Relaxed surfaces of OS8Ba21Se6F12 (P-31m)

Miller indices refer to the conventional cell with roughly a = 7.8 Å, c = 25.9 Å. A slab's termination, or an adsorbate's site, needn't be the most stable one. Unless it was free, the lattice is the bulk crystal's, which may come from another functional.

A (2-1-14) slab (63 Ba, 36 F, 3 O, 24 S and 18 Se atoms), relaxed in RPBE:
144
Lattice="13.7637 0 0 0 30.7232 0 0 0 25.4035" pbc="T T F"
F 0 8.93 8.144
F 4.588 8.933 8.145
F 9.176 8.933 8.145
S 0 5.211 8.641
S 4.581 5.219 8.643
S 9.182 5.219 8.643
Ba 2.294 7.534 8.608
Ba 6.882 7.537 8.609
Ba 11.47 7.534 8.608
Se 0 0.475 8.77
Se 4.601 0.587 8.792
Se 9.163 0.587 8.792
Ba 2.289 2.985 8.766
Ba 6.882 3 8.767
Ba 11.475 2.985 8.766
F 2.292 12.694 8.919
F 6.882 12.69 8.916
F 11.472 12.694 8.919
Ba 6.882 28.858 9.075
Ba 2.448 29.003 9.098
Ba 11.315 29.003 9.098
S 4.561 26.686 9.342
S 9.203 26.686 9.342
Ba 0 11.278 9.46
Ba 4.585 11.278 9.461
Ba 9.178 11.278 9.461
Se 0 21.906 9.518
Ba 2.067 24.473 9.549
Ba 11.696 24.473 9.549
Se 4.606 21.983 9.611
Se 9.158 21.983 9.611
Ba 2.295 19.634 9.826
Ba 6.882 19.612 9.779
Ba 11.468 19.634 9.826
Ba 6.882 24.375 9.94
O 0 25.905 9.9
S 4.59 17.29 10.022
S 9.174 17.29 10.022
F 2.294 9.812 10.067
F 6.882 9.813 10.068
F 11.47 9.812 10.067
S 0 17.3 10.053
Ba 2.29 15.039 10.242
Ba 6.882 15.029 10.233
Ba 11.474 15.039 10.242
F 0 13.582 10.897
F 4.585 13.582 10.897
F 9.178 13.582 10.897
F 2.291 6.925 11.209
F 6.882 6.925 11.208
F 11.472 6.925 11.209
Ba 0 5.421 11.828
Ba 4.584 5.425 11.827
Ba 9.179 5.425 11.827
S 2.29 3.152 11.936
S 6.882 3.166 11.946
S 11.474 3.152 11.936
F 0 10.656 12.08
F 4.587 10.655 12.082
F 9.177 10.655 12.082
Ba 0 0.847 12.159
Ba 4.601 0.875 12.187
Ba 9.163 0.875 12.187
Ba 0 26.734 12.294
Se 2.316 29.199 12.281
Se 6.882 29.212 12.326
Se 11.448 29.199 12.281
Ba 4.639 26.765 12.542
Ba 9.125 26.765 12.542
Ba 2.292 9.196 12.702
Ba 6.882 9.196 12.702
Ba 11.471 9.196 12.702
S 2.374 24.557 12.702
O 6.882 24.557 12.702
S 11.39 24.557 12.702
Ba 4.639 22.349 12.862
Ba 9.125 22.349 12.862
Se 2.316 19.916 13.123
Se 6.882 19.903 13.077
Se 11.448 19.916 13.123
Ba 0 22.381 13.109
Ba 0 17.545 13.245
Ba 4.601 17.516 13.216
Ba 9.163 17.516 13.216
F 0 7.736 13.323
F 4.587 7.736 13.322
F 9.177 7.736 13.322
S 2.29 15.24 13.467
S 6.882 15.226 13.458
S 11.474 15.24 13.467
Ba 0 12.97 13.575
Ba 4.584 12.966 13.576
Ba 9.179 12.966 13.576
F 2.291 11.466 14.194
F 6.882 11.466 14.196
F 11.472 11.466 14.194
F 0 4.809 14.507
F 4.585 4.809 14.507
F 9.178 4.809 14.507
Ba 2.29 3.352 15.161
Ba 6.882 3.363 15.171
Ba 11.474 3.352 15.161
F 2.294 8.579 15.336
F 6.882 8.578 15.335
F 11.47 8.579 15.336
S 0 1.091 15.35
S 4.59 1.101 15.382
S 9.174 1.101 15.382
O 0 23.21 15.503
Ba 6.882 24.74 15.463
Ba 2.295 29.481 15.578
Ba 6.882 29.503 15.624
Ba 11.468 29.481 15.578
Se 4.606 27.132 15.793
Se 9.158 27.132 15.793
Ba 0 7.113 15.943
Ba 4.585 7.113 15.942
Ba 9.178 7.113 15.942
Ba 2.067 24.642 15.855
Ba 11.696 24.642 15.855
Se 0 27.209 15.885
S 4.561 22.429 16.062
S 9.203 22.429 16.062
Ba 2.448 20.112 16.305
Ba 11.315 20.112 16.305
Ba 6.882 20.257 16.328
F 2.292 5.697 16.484
F 6.882 5.701 16.488
F 11.472 5.697 16.484
Ba 2.289 15.406 16.637
Ba 6.882 15.391 16.636
Ba 11.475 15.406 16.637
Se 4.601 17.804 16.611
Se 9.163 17.804 16.611
Se 0 17.916 16.634
Ba 2.294 10.858 16.795
Ba 6.882 10.854 16.794
Ba 11.47 10.858 16.795
S 0 13.181 16.762
S 4.581 13.172 16.761
S 9.182 13.172 16.761
F 0 9.461 17.26
F 4.588 9.459 17.259
F 9.176 9.459 17.259

A (2-1-14) slab with H added as an adsorbate (63 Ba, 36 F, 1 H, 3 O, 24 S and 18 Se atoms, net moment 1 μB), relaxed in RPBE with the first 96 atoms held:
145
Lattice="13.7637 0 0 0 30.7232 0 0 0 25.4035" pbc="T T F"
F 0 8.93 6.894
F 4.588 8.933 6.895
F 9.176 8.933 6.895
S 0 5.211 7.391
S 4.581 5.219 7.393
S 9.182 5.219 7.393
Ba 2.294 7.534 7.358
Ba 6.882 7.537 7.359
Ba 11.47 7.534 7.358
Se 0 0.475 7.52
Se 4.601 0.587 7.542
Se 9.163 0.587 7.542
Ba 2.289 2.985 7.516
Ba 6.882 3 7.517
Ba 11.475 2.985 7.516
F 2.292 12.694 7.669
F 6.882 12.69 7.666
F 11.472 12.694 7.669
Ba 6.882 28.858 7.825
Ba 2.448 29.003 7.848
Ba 11.315 29.003 7.848
S 4.561 26.686 8.092
S 9.203 26.686 8.092
Ba 0 11.278 8.21
Ba 4.585 11.278 8.211
Ba 9.178 11.278 8.211
Se 0 21.906 8.268
Ba 2.067 24.473 8.299
Ba 11.696 24.473 8.299
Se 4.606 21.983 8.361
Se 9.158 21.983 8.361
Ba 6.882 19.612 8.529
Ba 2.295 19.634 8.576
Ba 11.468 19.634 8.576
Ba 6.882 24.375 8.69
O 0 25.905 8.65
F 2.294 9.812 8.817
F 6.882 9.813 8.818
F 11.47 9.812 8.817
S 0 17.3 8.803
S 4.59 17.29 8.772
S 9.174 17.29 8.772
Ba 2.29 15.039 8.992
Ba 6.882 15.029 8.983
Ba 11.474 15.039 8.992
F 0 13.582 9.647
F 4.585 13.582 9.647
F 9.178 13.582 9.647
F 2.291 6.925 9.959
F 6.882 6.925 9.958
F 11.472 6.925 9.959
Ba 0 5.421 10.578
Ba 4.584 5.425 10.577
Ba 9.179 5.425 10.577
S 2.29 3.152 10.686
S 6.882 3.166 10.696
S 11.474 3.152 10.686
F 0 10.656 10.83
F 4.587 10.655 10.832
F 9.177 10.655 10.832
Ba 0 0.847 10.909
Ba 4.601 0.875 10.937
Ba 9.163 0.875 10.937
Ba 0 26.734 11.044
Se 2.316 29.199 11.031
Se 11.448 29.199 11.031
Se 6.882 29.212 11.076
Ba 4.639 26.765 11.292
Ba 9.125 26.765 11.292
Ba 2.292 9.196 11.452
Ba 6.882 9.196 11.452
Ba 11.471 9.196 11.452
S 2.374 24.557 11.452
O 6.882 24.557 11.452
S 11.39 24.557 11.452
Ba 4.639 22.349 11.612
Ba 9.125 22.349 11.612
Se 6.882 19.903 11.827
Se 2.316 19.916 11.873
Se 11.448 19.916 11.873
Ba 0 22.381 11.859
Ba 0 17.545 11.995
Ba 4.601 17.516 11.966
Ba 9.163 17.516 11.966
F 0 7.736 12.073
F 4.587 7.736 12.072
F 9.177 7.736 12.072
S 2.29 15.24 12.217
S 6.882 15.226 12.208
S 11.474 15.24 12.217
Ba 0 12.97 12.325
Ba 4.584 12.966 12.326
Ba 9.179 12.966 12.326
F 2.291 11.466 12.944
F 6.882 11.466 12.946
F 11.472 11.466 12.944
F 0 4.801 13.256
F 4.586 4.801 13.255
F 9.178 4.801 13.255
Ba 2.291 3.37 13.909
Ba 6.882 3.379 13.919
Ba 11.473 3.371 13.909
S 0 1.093 14.099
S 4.589 1.099 14.133
S 9.174 1.099 14.133
F 2.294 8.57 14.083
F 6.882 8.57 14.082
F 11.47 8.57 14.083
Ba 6.881 24.708 14.2
O 0 23.328 14.32
Ba 2.285 29.522 14.323
Ba 11.479 29.523 14.324
Ba 6.882 29.542 14.374
Se 0 27.214 14.618
Se 4.61 27.156 14.55
Se 9.154 27.156 14.551
Ba 0 7.122 14.696
Ba 4.586 7.122 14.695
Ba 9.178 7.122 14.695
Ba 2.265 24.81 14.686
Ba 11.497 24.811 14.685
S 4.567 22.482 14.788
S 9.197 22.482 14.788
Ba 6.882 20.241 15.077
H 0 22.691 15.073
F 2.292 5.691 15.231
F 6.882 5.695 15.234
F 11.471 5.691 15.231
Ba 2.425 20.071 15.159
Ba 11.338 20.07 15.159
Se 0 17.807 15.332
Ba 2.286 15.39 15.389
Ba 6.882 15.375 15.397
Ba 11.477 15.39 15.389
Se 4.62 17.784 15.374
Se 9.144 17.784 15.374
Ba 2.293 10.857 15.548
Ba 6.882 10.854 15.547
Ba 11.471 10.857 15.548
S 0 13.148 15.513
S 4.584 13.145 15.51
S 9.18 13.145 15.51
F 0 9.439 16.013
F 4.588 9.439 16.013
F 9.176 9.439 16.013
